Relaxed structures from a DFT study of O at the Σ3 (112)[1-10] symmetric tilt grain boundary in fcc Cu

They can include metastable forms and reference structures, such as a clean host or a free molecule. Learned potentials proposed many of the starting structures, and made any amorphous part.

A periodic cell (Cu232O), relaxed in r2SCAN with the first 20 atoms held:
233
Lattice="5.0567 6.1932 0 -5.0567 6.1932 0 0 0 42.5377" pbc="T T T"
Cu 0 0.061 0.922
Cu -1.264 4.151 0.874
Cu 1.264 4.15 0.874
Cu -2.528 6.254 0.922
Cu 0 6.254 0.922
Cu 2.528 6.254 0.922
Cu -1.264 10.344 0.874
Cu 1.264 10.344 0.874
Cu -2.529 3.63 40.982
Cu 0 3.63 40.982
Cu 2.529 3.63 40.982
Cu 0 9.823 40.982
Cu -3.793 5.758 41.424
Cu -1.264 5.758 41.424
Cu 1.264 5.758 41.424
Cu 3.793 5.758 41.424
Cu -1.264 1.926 42.401
Cu 1.264 1.926 42.401
Cu -1.264 8.119 42.401
Cu 1.264 8.119 42.401
Cu 0.001 2.321 2.019
Cu -2.527 8.514 2.019
Cu 0.001 8.514 2.019
Cu 2.53 8.514 2.019
Cu -3.791 6.562 2.947
Cu -1.263 6.562 2.948
Cu 1.266 6.562 2.947
Cu 3.794 6.562 2.947
Cu -2.526 4.476 3.238
Cu 0.003 4.476 3.237
Cu 2.531 4.477 3.237
Cu 0.003 10.67 3.237
Cu -1.262 2.503 4.199
Cu 1.266 2.503 4.2
Cu -1.262 8.697 4.199
Cu 1.266 8.697 4.199
Cu 0.001 0.443 5.015
Cu -2.528 6.636 5.015
Cu 0.001 6.636 5.014
Cu 2.53 6.636 5.014
Cu -1.264 4.571 5.548
Cu 1.264 4.571 5.546
Cu -1.264 10.765 5.547
Cu 1.264 10.764 5.547
Cu 0 2.53 6.38
Cu -2.528 8.722 6.38
Cu 0 8.723 6.379
Cu 2.529 8.723 6.378
Cu -3.794 6.647 7.137
Cu -1.265 6.647 7.137
Cu 1.263 6.647 7.136
Cu 3.791 6.647 7.136
Cu -2.531 4.584 7.784
Cu -0.002 4.584 7.783
Cu 2.525 4.584 7.783
Cu -0.003 10.777 7.784
Cu -1.267 2.525 8.558
Cu 1.262 2.525 8.559
Cu -1.267 8.719 8.559
Cu 1.262 8.719 8.556
Cu -0.004 0.455 9.294
Cu -2.532 6.647 9.294
Cu -0.004 6.647 9.293
Cu 2.525 6.647 9.293
Cu -1.268 4.585 9.986
Cu 1.26 4.584 9.988
Cu -1.27 10.778 9.987
Cu 1.259 10.777 9.988
Cu -0.005 2.521 10.739
Cu -2.533 8.714 10.739
Cu -0.004 8.714 10.736
Cu 2.522 8.714 10.736
Cu -3.798 6.647 11.466
Cu -1.269 6.648 11.466
Cu 1.258 6.647 11.464
Cu 3.785 6.649 11.465
Cu -2.533 4.582 12.174
Cu -0.006 4.582 12.178
Cu 2.52 4.582 12.178
Cu -0.01 10.775 12.173
Cu -1.274 2.519 12.919
Cu 1.257 2.518 12.923
Cu -1.268 8.712 12.919
Cu 1.257 8.71 12.921
Cu -0.011 0.451 13.639
Cu -2.534 6.645 13.64
Cu -0.005 6.645 13.643
Cu 2.517 6.645 13.643
Cu 1.255 10.771 14.347
Cu -1.273 4.58 14.361
Cu 1.256 4.58 14.368
Cu -1.273 10.773 14.361
Cu -0.015 2.515 15.104
Cu -2.531 8.708 15.104
Cu -0.006 8.708 15.114
Cu 2.517 8.707 15.114
Cu -3.802 6.646 15.806
Cu -1.269 6.647 15.818
Cu 1.254 6.648 15.83
Cu 3.777 6.647 15.818
Cu -2.547 4.577 16.526
Cu -0.017 4.577 16.543
Cu 2.525 4.576 16.543
Cu -0.003 10.771 16.526
Cu -1.294 2.518 17.308
Cu 1.253 2.508 17.277
Cu -1.256 8.712 17.309
Cu 1.253 8.701 17.329
Cu -0.016 0.441 17.974
Cu -2.535 6.634 17.974
Cu -0.014 6.646 17.999
Cu 2.519 6.646 18
Cu -1.302 4.569 18.72
Cu 1.253 4.575 18.693
Cu 1.252 10.735 18.706
Cu -1.251 10.763 18.721
Cu -0.123 2.535 19.448
Cu -2.429 8.728 19.448
Cu 0.016 8.681 19.627
Cu 2.488 8.681 19.628
Cu -3.804 6.49 20.108
Cu -1.261 6.579 20.139
Cu 1.253 6.564 20.136
Cu 3.766 6.58 20.139
O 1.252 2.183 20.782
Cu -1.307 4.069 21.137
Cu 1.253 4.124 21.148
Cu -1.245 10.26 21.137
Cu 1.252 10.304 21.112
Cu -2.526 5.962 22.127
Cu -0.012 5.98 22.113
Cu 2.515 5.98 22.113
Cu -0.028 12.155 22.127
Cu 1.25 8.116 22.266
Cu -1.313 1.876 22.444
Cu -1.242 8.069 22.448
Cu 1.251 1.815 22.694
Cu -2.554 3.84 23.353
Cu -0.034 3.854 23.373
Cu 2.536 3.854 23.374
Cu -0.001 10.033 23.353
Cu -3.805 5.904 24.206
Cu -1.279 5.911 24.193
Cu 1.252 5.895 24.186
Cu 3.783 5.911 24.194
Cu 0.005 7.965 24.717
Cu 2.499 7.965 24.716
Cu -0.033 1.776 24.785
Cu -2.52 7.97 24.786
Cu -1.288 3.811 25.555
Cu 1.253 3.808 25.555
Cu -1.263 10.004 25.555
Cu 1.253 10.001 25.551
Cu -2.538 5.87 26.328
Cu -0.012 5.872 26.308
Cu 2.519 5.872 26.308
Cu -0.011 12.063 26.328
Cu -1.283 1.738 26.971
Cu 1.255 1.736 26.984
Cu -1.264 7.931 26.971
Cu 1.255 7.93 26.961
Cu -2.541 3.787 27.74
Cu -0.012 3.788 27.732
Cu 2.522 3.788 27.732
Cu -0.005 9.98 27.74
Cu -3.801 5.849 28.48
Cu -1.27 5.849 28.475
Cu 3.781 5.85 28.475
Cu 1.255 5.851 28.464
Cu -0.01 1.714 29.17
Cu -2.532 7.908 29.171
Cu -0.005 7.908 29.17
Cu 2.519 7.907 29.17
Cu -1.271 3.769 29.914
Cu 1.257 3.769 29.91
Cu -1.271 9.963 29.914
Cu 1.257 9.963 29.919
Cu -2.533 5.828 30.645
Cu -0.004 5.828 30.641
Cu 2.52 5.828 30.641
Cu -0.007 12.021 30.645
Cu -1.27 1.693 31.355
Cu 1.259 1.693 31.353
Cu -1.269 7.886 31.355
Cu 1.259 7.886 31.355
Cu -2.533 3.749 32.096
Cu -0.005 3.749 32.093
Cu 2.523 3.749 32.093
Cu -0.005 9.942 32.096
Cu -3.797 5.806 32.82
Cu -1.267 5.806 32.818
Cu 1.26 5.806 32.818
Cu 3.787 5.806 32.818
Cu -0.003 1.672 33.532
Cu -2.532 7.866 33.532
Cu -0.003 7.865 33.532
Cu 2.525 7.865 33.532
Cu -1.267 3.729 34.28
Cu 1.261 3.728 34.279
Cu -1.267 9.922 34.28
Cu 1.261 9.921 34.281
Cu -2.53 5.786 34.993
Cu -0.002 5.786 34.993
Cu 2.526 5.785 34.993
Cu -0.003 11.979 34.992
Cu -1.266 1.653 35.704
Cu 1.263 1.653 35.705
Cu -1.266 7.847 35.704
Cu 1.262 7.846 35.705
Cu -2.53 3.709 36.476
Cu -0.002 3.709 36.476
Cu 2.527 3.709 36.476
Cu -0.001 9.902 36.476
Cu -3.793 5.762 37.161
Cu -1.265 5.762 37.162
Cu 1.263 5.762 37.162
Cu 3.792 5.762 37.162
Cu 0 1.634 37.868
Cu -2.528 7.828 37.868
Cu 0 7.828 37.868
Cu 2.529 7.828 37.868
Cu -1.264 3.686 38.694
Cu 1.265 3.686 38.694
Cu -1.264 9.879 38.694
Cu 1.264 9.88 38.694
Cu -2.528 5.735 39.313
Cu 0.001 5.734 39.313
Cu 2.529 5.734 39.313
Cu 0.001 11.928 39.313
Cu -1.263 1.613 40.019
Cu 1.266 1.613 40.019
Cu -1.262 7.806 40.019
Cu 1.266 7.806 40.019

A periodic cell (Cu232O), relaxed in r2SCAN with the first 20 atoms held:
233
Lattice="5.0567 6.1932 0 -5.0567 6.1932 0 0 0 42.5377" pbc="T T T"
Cu 0 0.061 0.922
Cu -1.264 4.151 0.874
Cu 1.264 4.15 0.874
Cu -2.528 6.254 0.922
Cu 0 6.254 0.922
Cu 2.528 6.254 0.922
Cu -1.264 10.344 0.874
Cu 1.264 10.344 0.874
Cu -2.529 3.63 40.982
Cu 0 3.63 40.982
Cu 2.529 3.63 40.982
Cu 0 9.823 40.982
Cu -3.793 5.758 41.424
Cu -1.264 5.758 41.424
Cu 1.264 5.758 41.424
Cu 3.793 5.758 41.424
Cu -1.264 1.926 42.401
Cu 1.264 1.926 42.401
Cu -1.264 8.119 42.401
Cu 1.264 8.119 42.401
Cu 0.001 2.323 2.019
Cu -2.527 8.516 2.019
Cu 0.001 8.517 2.019
Cu 2.53 8.517 2.019
Cu -3.792 6.568 2.949
Cu -1.263 6.568 2.949
Cu 1.266 6.568 2.949
Cu 3.794 6.568 2.949
Cu -2.526 4.482 3.234
Cu 0.003 4.483 3.233
Cu 2.531 4.483 3.234
Cu 0.003 10.676 3.233
Cu -1.262 2.513 4.199
Cu 1.266 2.513 4.199
Cu -1.262 8.707 4.199
Cu 1.266 8.707 4.199
Cu 0.001 0.456 5.016
Cu -2.527 6.649 5.016
Cu 0.001 6.65 5.015
Cu 2.529 6.65 5.016
Cu -1.264 4.585 5.544
Cu 1.264 4.585 5.544
Cu -1.264 10.778 5.545
Cu 1.264 10.778 5.545
Cu 0 2.545 6.379
Cu -2.528 8.738 6.379
Cu 0 8.739 6.379
Cu 2.528 8.739 6.379
Cu -3.794 6.664 7.137
Cu -1.265 6.664 7.137
Cu 1.263 6.664 7.137
Cu 3.791 6.664 7.137
Cu -2.531 4.602 7.781
Cu -0.003 4.601 7.782
Cu 2.525 4.602 7.781
Cu -0.003 10.795 7.783
Cu -1.267 2.544 8.558
Cu 1.261 2.544 8.558
Cu -1.267 8.737 8.557
Cu 1.261 8.737 8.557
Cu -0.004 0.473 9.293
Cu -2.532 6.667 9.294
Cu -0.004 6.666 9.294
Cu 2.524 6.667 9.294
Cu -1.269 4.604 9.987
Cu 1.258 4.604 9.988
Cu -1.271 10.797 9.986
Cu 1.26 10.797 9.986
Cu -0.005 2.541 10.74
Cu -2.533 8.734 10.738
Cu -0.005 8.734 10.737
Cu 2.523 8.735 10.738
Cu -3.798 6.667 11.465
Cu -1.269 6.667 11.467
Cu 1.257 6.668 11.466
Cu 3.785 6.668 11.465
Cu -2.534 4.602 12.178
Cu -0.007 4.603 12.18
Cu 2.52 4.602 12.177
Cu -0.008 10.795 12.171
Cu -1.274 2.538 12.922
Cu 1.259 2.538 12.922
Cu -1.272 8.73 12.922
Cu 1.256 8.73 12.922
Cu -0.009 0.471 13.637
Cu -2.535 6.665 13.643
Cu -0.009 6.666 13.647
Cu 2.518 6.664 13.643
Cu -1.274 4.599 14.365
Cu 1.256 4.599 14.365
Cu -1.271 10.79 14.354
Cu 1.252 10.79 14.354
Cu -0.01 2.533 15.105
Cu -2.534 8.728 15.116
Cu -0.01 8.725 15.117
Cu 2.514 8.727 15.115
Cu -3.803 6.662 15.811
Cu -1.275 6.665 15.827
Cu 1.254 6.665 15.827
Cu 3.782 6.662 15.811
Cu -2.549 4.599 16.535
Cu -0.011 4.596 16.542
Cu 2.526 4.599 16.535
Cu -0.012 10.785 16.535
Cu -1.286 2.531 17.293
Cu 1.262 2.531 17.294
Cu -1.266 8.72 17.326
Cu 1.242 8.72 17.325
Cu -0.013 0.448 17.978
Cu -2.546 6.669 17.991
Cu -0.013 6.661 18.002
Cu 2.52 6.669 17.991
Cu -1.29 4.589 18.7
Cu 1.264 4.589 18.701
Cu -1.271 10.759 18.716
Cu 1.245 10.759 18.715
Cu -0.013 2.5 19.397
Cu -2.509 8.722 19.562
Cu -0.014 8.711 19.641
Cu 2.481 8.723 19.562
Cu -3.799 6.591 20.116
Cu -1.283 6.617 20.135
Cu 1.256 6.617 20.135
Cu 3.772 6.591 20.117
Cu -1.373 4.18 21.128
Cu 1.344 4.18 21.129
Cu -1.262 10.325 21.119
Cu 1.232 10.326 21.118
O -0.014 2.752 21.334
Cu -2.548 6.032 22.11
Cu -0.014 6.043 22.119
Cu 2.519 6.032 22.11
Cu -0.014 12.195 22.113
Cu -1.276 8.151 22.315
Cu 1.247 8.152 22.314
Cu -1.328 1.871 22.585
Cu 1.299 1.871 22.586
Cu -2.567 3.904 23.369
Cu -0.015 3.936 23.426
Cu 2.537 3.903 23.37
Cu -0.015 10.079 23.351
Cu -3.811 5.962 24.197
Cu -1.283 5.953 24.188
Cu 1.255 5.953 24.188
Cu 3.783 5.962 24.197
Cu -2.522 8.016 24.746
Cu -0.014 8.014 24.694
Cu 2.494 8.017 24.745
Cu -0.014 1.83 24.795
Cu -1.29 3.855 25.56
Cu 1.263 3.855 25.561
Cu -1.267 10.053 25.554
Cu 1.241 10.053 25.554
Cu -2.541 5.919 26.319
Cu -0.012 5.923 26.309
Cu 2.516 5.919 26.319
Cu -0.012 12.114 26.326
Cu -1.282 1.782 26.981
Cu 1.259 1.782 26.981
Cu -1.271 7.976 26.956
Cu 1.248 7.977 26.956
Cu -2.543 3.829 27.735
Cu -0.011 3.833 27.734
Cu 2.52 3.829 27.736
Cu -0.011 10.023 27.739
Cu -3.803 5.889 28.477
Cu -1.274 5.89 28.469
Cu 1.253 5.89 28.469
Cu 3.781 5.89 28.477
Cu -0.009 1.754 29.17
Cu -2.534 7.945 29.169
Cu -0.01 7.946 29.163
Cu 2.515 7.944 29.168
Cu -1.274 3.804 29.913
Cu 1.255 3.805 29.914
Cu -1.274 9.998 29.916
Cu 1.255 9.997 29.915
Cu -2.535 5.861 30.643
Cu -0.008 5.861 30.64
Cu 2.519 5.861 30.643
Cu -0.008 12.055 30.645
Cu -1.272 1.724 31.352
Cu 1.258 1.724 31.352
Cu -1.27 7.917 31.353
Cu 1.255 7.918 31.354
Cu -2.535 3.778 32.095
Cu -0.007 3.778 32.093
Cu 2.521 3.778 32.095
Cu -0.007 9.972 32.094
Cu -3.798 5.833 32.818
Cu -1.27 5.832 32.818
Cu 1.257 5.833 32.817
Cu 3.786 5.833 32.818
Cu -0.005 1.697 33.53
Cu -2.534 7.89 33.531
Cu -0.005 7.89 33.532
Cu 2.523 7.89 33.53
Cu -1.269 3.75 34.28
Cu 1.259 3.751 34.28
Cu -1.269 9.944 34.28
Cu 1.259 9.944 34.28
Cu -2.532 5.806 34.992
Cu -0.004 5.806 34.992
Cu 2.524 5.805 34.992
Cu -0.004 11.999 34.992
Cu -1.267 1.671 35.703
Cu 1.261 1.671 35.703
Cu -1.268 7.865 35.704
Cu 1.262 7.864 35.704
Cu -2.531 3.724 36.476
Cu -0.003 3.725 36.477
Cu 2.526 3.724 36.477
Cu -0.003 9.918 36.476
Cu -3.794 5.775 37.16
Cu -1.266 5.776 37.161
Cu 1.262 5.775 37.161
Cu 3.791 5.775 37.16
Cu -0.001 1.646 37.867
Cu -2.53 7.839 37.867
Cu -0.001 7.839 37.867
Cu 2.528 7.839 37.867
Cu -1.265 3.694 38.695
Cu 1.264 3.694 38.695
Cu -1.265 9.887 38.695
Cu 1.263 9.887 38.695
Cu -2.529 5.741 39.312
Cu 0 5.741 39.313
Cu 2.528 5.741 39.312
Cu 0 11.935 39.312
Cu -1.263 1.617 40.018
Cu 1.265 1.617 40.018
Cu -1.263 7.81 40.018
Cu 1.265 7.81 40.018

A periodic cell (Cu232O), relaxed in r2SCAN with the first 20 atoms held:
233
Lattice="5.0567 6.1932 0 -5.0567 6.1932 0 0 0 42.5377" pbc="T T T"
Cu 0 0.061 0.922
Cu -1.264 4.151 0.874
Cu 1.264 4.15 0.874
Cu -2.528 6.254 0.922
Cu 0 6.254 0.922
Cu 2.528 6.254 0.922
Cu -1.264 10.344 0.874
Cu 1.264 10.344 0.874
Cu -2.529 3.63 40.982
Cu 0 3.63 40.982
Cu 2.529 3.63 40.982
Cu 0 9.823 40.982
Cu -3.793 5.758 41.424
Cu -1.264 5.758 41.424
Cu 1.264 5.758 41.424
Cu 3.793 5.758 41.424
Cu -1.264 1.926 42.401
Cu 1.264 1.926 42.401
Cu -1.264 8.119 42.401
Cu 1.264 8.119 42.401
Cu 0.001 2.323 2.019
Cu -2.527 8.516 2.019
Cu 0.001 8.516 2.019
Cu 2.53 8.516 2.019
Cu -3.791 6.567 2.948
Cu -1.263 6.567 2.948
Cu 1.266 6.567 2.948
Cu 3.794 6.567 2.948
Cu -2.526 4.482 3.235
Cu 0.002 4.482 3.234
Cu 2.531 4.482 3.235
Cu 0.002 10.675 3.234
Cu -1.262 2.512 4.198
Cu 1.266 2.512 4.198
Cu -1.262 8.705 4.199
Cu 1.266 8.705 4.199
Cu 0.001 0.455 5.016
Cu -2.528 6.648 5.015
Cu 0.001 6.648 5.014
Cu 2.529 6.648 5.015
Cu -1.264 4.583 5.544
Cu 1.264 4.583 5.544
Cu -1.264 10.776 5.545
Cu 1.264 10.776 5.545
Cu 0 2.543 6.378
Cu -2.529 8.736 6.378
Cu 0 8.736 6.379
Cu 2.529 8.737 6.378
Cu -3.794 6.662 7.137
Cu -1.266 6.662 7.136
Cu 1.263 6.662 7.136
Cu 3.791 6.662 7.137
Cu -2.531 4.6 7.781
Cu -0.003 4.6 7.781
Cu 2.525 4.6 7.78
Cu -0.003 10.793 7.783
Cu -1.267 2.542 8.558
Cu 1.261 2.542 8.558
Cu -1.268 8.736 8.557
Cu 1.262 8.736 8.557
Cu -0.004 0.471 9.293
Cu -2.532 6.665 9.293
Cu -0.004 6.665 9.292
Cu 2.524 6.666 9.293
Cu -1.27 4.602 9.985
Cu 1.259 4.603 9.985
Cu -1.271 10.796 9.986
Cu 1.26 10.795 9.986
Cu -0.005 2.539 10.739
Cu -2.534 8.733 10.737
Cu -0.006 8.733 10.735
Cu 2.524 8.733 10.737
Cu -3.798 6.666 11.465
Cu -1.27 6.666 11.464
Cu 1.257 6.667 11.464
Cu 3.786 6.666 11.465
Cu -2.534 4.601 12.176
Cu -0.007 4.601 12.174
Cu 2.519 4.601 12.176
Cu -0.008 10.795 12.173
Cu -1.272 2.537 12.923
Cu 1.257 2.537 12.923
Cu -1.272 8.73 12.919
Cu 1.256 8.73 12.919
Cu -0.009 0.473 13.64
Cu -2.535 6.664 13.639
Cu -0.009 6.664 13.642
Cu 2.518 6.663 13.639
Cu -1.271 4.597 14.361
Cu 1.253 4.598 14.361
Cu -1.274 10.792 14.356
Cu 1.255 10.792 14.356
Cu -0.009 2.538 15.116
Cu -2.536 8.727 15.111
Cu -0.01 8.726 15.107
Cu 2.517 8.727 15.11
Cu -3.801 6.667 15.81
Cu -1.274 6.665 15.818
Cu 1.253 6.665 15.817
Cu 3.78 6.667 15.81
Cu -2.539 4.596 16.532
Cu -0.011 4.601 16.549
Cu 2.516 4.596 16.532
Cu -0.012 10.787 16.53
Cu -1.286 2.534 17.308
Cu 1.262 2.534 17.308
Cu -1.27 8.723 17.31
Cu 1.246 8.723 17.309
Cu -0.013 0.46 17.965
Cu -2.532 6.657 17.979
Cu -0.013 6.667 17.988
Cu 2.507 6.657 17.978
Cu -1.283 4.595 18.729
Cu 1.258 4.595 18.729
Cu -1.274 10.757 18.709
Cu 1.247 10.758 18.709
Cu -0.012 2.591 19.467
Cu -2.52 8.73 19.546
Cu 2.494 8.731 19.544
Cu -0.013 8.717 19.587
Cu -3.742 6.564 20.076
Cu -1.267 6.639 20.135
Cu 1.24 6.64 20.135
Cu 3.715 6.563 20.075
Cu -1.295 4.089 21.132
Cu 1.269 4.089 21.132
Cu -1.287 10.245 21.122
Cu 1.261 10.245 21.122
O -0.016 1.501 21.157
Cu -2.529 5.982 22.102
Cu -0.014 5.987 22.095
Cu 2.501 5.982 22.102
Cu -0.014 12.094 22.12
Cu -1.265 8.093 22.385
Cu 1.235 8.093 22.385
Cu -1.355 1.911 22.595
Cu 1.325 1.911 22.593
Cu -2.561 3.888 23.363
Cu -0.014 3.898 23.376
Cu 2.532 3.888 23.363
Cu -0.015 10.059 23.359
Cu -3.804 5.942 24.197
Cu -1.279 5.946 24.181
Cu 1.251 5.946 24.181
Cu 3.776 5.942 24.197
Cu -0.014 8.008 24.724
Cu -0.014 1.811 24.789
Cu -2.525 8.01 24.754
Cu 2.497 8.01 24.755
Cu -1.282 3.849 25.554
Cu 1.256 3.85 25.555
Cu -1.271 10.041 25.562
Cu 1.245 10.041 25.562
Cu -2.538 5.91 26.315
Cu -0.013 5.915 26.304
Cu 2.513 5.91 26.315
Cu -0.012 12.104 26.326
Cu -1.282 1.774 26.979
Cu 1.259 1.775 26.98
Cu -1.273 7.967 26.969
Cu 1.251 7.966 26.969
Cu -2.54 3.824 27.737
Cu -0.011 3.825 27.731
Cu 2.518 3.824 27.737
Cu -0.011 10.016 27.743
Cu -3.8 5.883 28.476
Cu -1.272 5.882 28.471
Cu 1.251 5.883 28.471
Cu 3.78 5.883 28.475
Cu -0.009 1.747 29.169
Cu -2.535 7.94 29.173
Cu -0.009 7.939 29.169
Cu 2.517 7.94 29.172
Cu -1.272 3.799 29.914
Cu 1.254 3.799 29.914
Cu -1.274 9.993 29.917
Cu 1.256 9.992 29.916
Cu -2.535 5.857 30.643
Cu -0.008 5.856 30.645
Cu 2.519 5.857 30.643
Cu -0.008 12.049 30.643
Cu -1.271 1.719 31.354
Cu 1.257 1.719 31.355
Cu -1.27 7.913 31.356
Cu 1.256 7.913 31.356
Cu -2.535 3.774 32.095
Cu -0.007 3.773 32.095
Cu 2.521 3.774 32.095
Cu -0.007 9.967 32.095
Cu -3.798 5.829 32.818
Cu -1.27 5.829 32.819
Cu 1.258 5.828 32.819
Cu 3.787 5.829 32.818
Cu -0.005 1.693 33.532
Cu -2.534 7.887 33.531
Cu -0.005 7.886 33.533
Cu 2.523 7.886 33.531
Cu -1.269 3.748 34.28
Cu 1.26 3.748 34.281
Cu -1.269 9.941 34.281
Cu 1.26 9.941 34.281
Cu -2.532 5.803 34.993
Cu -0.004 5.803 34.994
Cu 2.525 5.803 34.993
Cu -0.004 11.996 34.993
Cu -1.267 1.669 35.704
Cu 1.261 1.669 35.704
Cu -1.268 7.862 35.704
Cu 1.262 7.862 35.704
Cu -2.531 3.722 36.477
Cu -0.003 3.722 36.477
Cu 2.526 3.722 36.477
Cu -0.003 9.915 36.477
Cu -3.794 5.774 37.161
Cu -1.266 5.773 37.162
Cu 1.263 5.773 37.161
Cu 3.791 5.773 37.161
Cu -0.001 1.644 37.867
Cu -2.529 7.838 37.867
Cu -0.001 7.837 37.867
Cu 2.527 7.837 37.867
Cu -1.265 3.693 38.695
Cu 1.264 3.693 38.695
Cu -1.265 9.886 38.695
Cu 1.264 9.887 38.695
Cu -2.528 5.74 39.313
Cu 0 5.74 39.313
Cu 2.528 5.74 39.313
Cu 0 11.933 39.313
Cu -1.263 1.616 40.018
Cu 1.265 1.616 40.018
Cu -1.263 7.809 40.018
Cu 1.265 7.809 40.018
